Relaxed structures from a DFT study of the reaction 2 As (top layer) → As2(g) + a dimer vacancy (desorption of a group V dimer) at the two atoms of one dimer (bare As and bare As) on clean In0.5Ga0.5As(001)-β2(2×4)

They can include metastable forms and reference structures, such as a clean host or a free molecule. Learned potentials proposed many of the starting structures, and made any amorphous part.

A slab (As56Ga24H24In20), relaxed in r2SCAN+rVV10 with the first 56 atoms held:
124
Lattice="16.5892 0 0 0 16.5892 0 0 0 25" pbc="T T F"
H 0.91 0 6
H 3.237 0 6
H 7.384 0 6
H 9.205 0 6
H 11.532 0 6
H 15.679 0 6
H 3.237 4.147 6
H 5.058 4.147 6
H 7.384 4.147 6
H 11.532 4.147 6
H 13.352 4.147 6
H 15.679 4.147 6
H 0.91 8.295 6
H 3.237 8.295 6
H 7.384 8.295 6
H 9.205 8.295 6
H 11.532 8.295 6
H 15.679 8.295 6
H 3.237 12.442 6
H 5.058 12.442 6
H 7.384 12.442 6
H 11.532 12.442 6
H 13.352 12.442 6
H 15.679 12.442 6
As 2.074 0 6.994
As 6.221 0 6.994
As 10.368 0 6.994
As 14.515 0 6.994
As 2.074 4.147 6.994
As 6.221 4.147 6.994
As 10.368 4.147 6.994
As 14.515 4.147 6.994
As 2.074 8.295 6.994
As 6.221 8.295 6.994
As 10.368 8.295 6.994
As 14.515 8.295 6.994
As 2.074 12.442 6.994
As 6.221 12.442 6.994
As 10.368 12.442 6.994
As 14.515 12.442 6.994
Ga 2.074 2.074 8.46
In 6.221 2.074 8.46
Ga 10.368 2.074 8.46
In 14.515 2.074 8.46
In 2.074 6.221 8.46
Ga 6.221 6.221 8.46
In 10.368 6.221 8.46
In 14.515 6.221 8.46
In 2.074 10.368 8.46
Ga 6.221 10.368 8.46
Ga 10.368 10.368 8.46
Ga 14.515 10.368 8.46
In 2.074 14.515 8.46
In 6.221 14.515 8.46
Ga 10.368 14.515 8.46
Ga 14.515 14.515 8.46
As 12.445 10.291 9.729
As 8.319 10.457 9.832
As 8.419 2.047 9.92
As 12.324 2.027 9.884
As 0.155 2.08 9.892
As 4.063 2.104 9.905
As 4.277 6.163 9.891
As 8.215 6.214 9.928
As 4.272 10.385 9.863
As 16.541 10.478 9.893
As 8.418 14.415 9.932
As 12.498 14.591 9.863
As 4.163 14.508 9.992
As 16.468 14.455 10.035
As 12.503 6.073 10.139
As 16.581 6.312 10.138
Ga 8.348 8.362 11.142
Ga 12.733 0.048 11.242
Ga 8.467 16.527 11.194
Ga 16.357 0.065 11.254
In 4.167 0.036 11.444
Ga 12.659 3.923 11.429
In 4.296 8.285 11.353
In 12.874 8.351 11.442
Ga 16.396 8.511 11.352
Ga 8.403 12.405 11.404
In 12.678 12.361 11.371
In 4.306 12.409 11.52
Ga 16.473 12.371 11.471
In 4.291 4.139 11.578
In 8.415 4.129 11.568
In 16.508 4.081 11.615
As 10.425 8.442 12.516
As 10.578 16.451 12.525
As 6.484 16.549 12.62
As 6.488 8.348 12.678
As 1.962 8.398 12.669
As 14.533 0.646 12.807
As 1.82 16.545 12.769
As 10.379 12.409 12.915
As 14.426 3.159 12.991
As 10.644 4.154 13.035
As 14.666 11.7 13.019
As 2.047 12.438 12.966
As 6.481 12.413 13.023
As 14.759 9.184 13.08
As 2.15 4.314 13.193
As 6.366 3.965 13.276
Ga 2.78 10.295 13.942
Ga 2.759 14.624 13.909
Ga 9.817 14.604 13.895
Ga 2.771 6.563 14.041
Ga 9.745 10.263 13.954
In 9.946 1.848 14.105
In 9.888 6.455 14.123
In 2.793 1.933 14.219
Ga 6.445 14.667 14.19
Ga 6.421 10.185 14.273
Ga 6.451 1.636 14.397
In 6.391 6.427 14.495
As 4.411 15.082 15.602
As 4.359 9.751 15.667
As 8.383 15.139 15.737
As 4.199 7.258 15.828
As 8.36 9.737 15.838
As 4.527 0.972 15.877
As 8.344 1.038 15.954
As 8.423 7.257 16.102

A slab (As54Ga24H24In20), relaxed in r2SCAN+rVV10 with the first 56 atoms held:
122
Lattice="16.5892 0 0 0 16.5892 0 0 0 25" pbc="T T F"
H 0.91 0 6
H 3.237 0 6
H 7.384 0 6
H 9.205 0 6
H 11.532 0 6
H 15.679 0 6
H 3.237 4.147 6
H 5.058 4.147 6
H 7.384 4.147 6
H 11.532 4.147 6
H 13.352 4.147 6
H 15.679 4.147 6
H 0.91 8.295 6
H 3.237 8.295 6
H 7.384 8.295 6
H 9.205 8.295 6
H 11.532 8.295 6
H 15.679 8.295 6
H 3.237 12.442 6
H 5.058 12.442 6
H 7.384 12.442 6
H 11.532 12.442 6
H 13.352 12.442 6
H 15.679 12.442 6
As 2.074 0 6.994
As 6.221 0 6.994
As 10.368 0 6.994
As 14.515 0 6.994
As 2.074 4.147 6.994
As 6.221 4.147 6.994
As 10.368 4.147 6.994
As 14.515 4.147 6.994
As 2.074 8.295 6.994
As 6.221 8.295 6.994
As 10.368 8.295 6.994
As 14.515 8.295 6.994
As 2.074 12.442 6.994
As 6.221 12.442 6.994
As 10.368 12.442 6.994
As 14.515 12.442 6.994
Ga 2.074 2.074 8.46
In 6.221 2.074 8.46
Ga 10.368 2.074 8.46
In 14.515 2.074 8.46
In 2.074 6.221 8.46
Ga 6.221 6.221 8.46
In 10.368 6.221 8.46
In 14.515 6.221 8.46
In 2.074 10.368 8.46
Ga 6.221 10.368 8.46
Ga 10.368 10.368 8.46
Ga 14.515 10.368 8.46
In 2.074 14.515 8.46
In 6.221 14.515 8.46
Ga 10.368 14.515 8.46
Ga 14.515 14.515 8.46
As 12.433 10.264 9.755
As 8.33 10.451 9.833
As 8.421 2.033 9.899
As 12.326 2.034 9.879
As 0.157 2.09 9.897
As 4.052 2.085 9.883
As 4.274 6.182 9.895
As 8.224 6.211 9.928
As 4.27 10.368 9.865
As 16.546 10.468 9.906
As 8.422 14.429 9.907
As 12.497 14.585 9.861
As 4.153 14.54 9.972
As 16.471 14.452 10.042
As 12.492 6.104 10.164
As -0.001 6.325 10.152
Ga 12.737 0.049 11.226
Ga 8.432 8.352 11.154
Ga 8.479 16.527 11.182
Ga 16.355 0.069 11.254
Ga 12.634 3.933 11.429
In 4.305 8.287 11.388
Ga 16.374 8.513 11.386
Ga 8.433 12.439 11.364
In 12.641 12.351 11.382
In 4.151 0.044 11.454
In 4.238 4.122 11.529
In 8.456 4.097 11.534
In 4.247 12.433 11.462
Ga 16.452 12.361 11.481
In 16.495 4.094 11.627
In 12.733 8.367 11.571
As 10.587 16.454 12.506
As 6.482 16.55 12.591
As 6.546 8.34 12.655
As 14.527 0.648 12.803
As 1.996 8.413 12.764
As 10.305 8.458 12.812
As 1.812 16.55 12.78
As 6.446 12.503 12.894
As 14.413 3.163 12.991
As 14.646 11.703 13.031
As 2.06 12.422 13.004
As 10.351 12.389 12.951
As 10.656 4.178 13.057
As 14.737 9.188 13.108
As 6.331 3.871 13.154
As 2.164 4.345 13.224
Ga 9.802 14.602 13.84
Ga 9.162 10.391 13.919
Ga 2.768 14.626 13.906
Ga 2.957 10.312 13.953
In 9.941 1.863 14.05
In 9.365 6.309 14.111
Ga 2.926 6.572 14.055
Ga 6.603 10.309 14.103
In 2.809 1.946 14.214
Ga 6.439 14.685 14.162
Ga 6.445 1.618 14.372
In 6.5 6.284 14.361
As 4.658 9.774 15.624
As 4.418 15.087 15.594
As 8.384 15.149 15.691
As 4.471 7.278 15.803
As 4.535 0.974 15.872
As 8.349 1.046 15.909
